Relaxed point defects in Pd2InAl (P4/mmm)

Each is one defect in a periodic cell, named by the atoms that it adds and removes. Nearby atoms may have rearranged, and its site needn't be the most stable one. Unless it was free, the lattice is the bulk crystal's, which may come from another functional.

One interstitial H atom (Al8HIn8Pd16), relaxed in r2SCAN with the lattice free:
33
Lattice="-6.155 -6.1352 0 -12.31 0 0 30.775 0 -6.7789" pbc="T T T"
In 16.911 -4.622 -6.76
In 20.074 -4.622 -6.76
Pd 6.183 -6.125 -4.907
Pd 9.299 -3.085 -4.873
Pd 12.338 -3.075 -4.859
Pd 15.376 -3.085 -4.873
Pd 18.493 -3.119 -4.907
Pd 15.454 -0.024 -4.873
Pd 18.493 -0.034 -4.859
Pd 21.531 -0.024 -4.873
Al 1.559 -4.622 -3.423
Al 4.613 -4.622 -3.417
Al 7.753 -4.622 -3.417
Al 10.806 -4.622 -3.423
Al 4.628 -1.607 -3.434
Al 7.737 -1.607 -3.434
Al 10.783 -1.502 -3.434
Al 13.892 -1.502 -3.434
Pd -6.127 -6.097 -1.964
H 0.028 -4.622 -1.952
Pd -6.127 -3.147 -1.964
Pd -3.01 -3.095 -1.944
Pd 3.065 -3.095 -1.944
Pd 0.028 -2.89 -1.938
Pd 6.183 -0.219 -1.938
Pd -3.09 -0.013 -1.944
Pd 3.145 -0.013 -1.944
In -7.654 -4.622 -0.031
In -4.6 -4.622 -0.031
In -7.673 -1.57 -0.011
In -4.582 -1.57 -0.011
In -10.737 -1.539 -0.011
In -1.518 -1.539 -0.011
